Relaxed crystal structures

C6H4B2N2SeCl6 (C2/c), relaxed in r2SCAN+rVV10:
{"group": "C2/c", "cell": {"a": 14.785, "b": 11.491, "c": 9.764, "beta": 127.17}, "sites": [["C", "8f", 0.0392, 0.0078, 0.2305], ["C", "8f", 0.0399, 0.1988, 0.7308], ["C", "8f", 0.0791, 0.0932, 0.7105], ["H", "8f", 0.0681, 0.0905, 0.2163], ["H", "8f", 0.1387, 0.0932, 0.6809], ["B", "8f", 0.1545, 0.3445, 0.6815], ["N", "8f", 0.0696, 0.306, 0.7181], ["Se", "4e", 0, 0.5791, 0.25], ["Cl", "8f", 0.1031, 0.2958, 0.4673], ["Cl", "8f", 0.1548, 0.493, 0.194], ["Cl", "8f", 0.2033, 0.2123, 0.1496]]}
